Relaxed crystal structures

Ba3TaNbO7 (I4mm), relaxed in r2SCAN:
{"group": "I4mm", "cell": {"a": 4.087, "c": 21.71}, "sites": [["Ba", "2a", 0, 0, 0], ["Ba", "2a", 0, 0, 0.183], ["Ba", "2a", 0, 0, 0.8109], ["Ta", "2a", 0, 0, 0.4031], ["Nb", "2a", 0, 0, 0.5933], ["O", "2a", 0, 0, 0.4956], ["O", "2a", 0, 0, 0.3095], ["O", "2a", 0, 0, 0.6901], ["O", "4b", 0, 0.5, 0.0928], ["O", "4b", 0, 0.5, 0.9027]]}
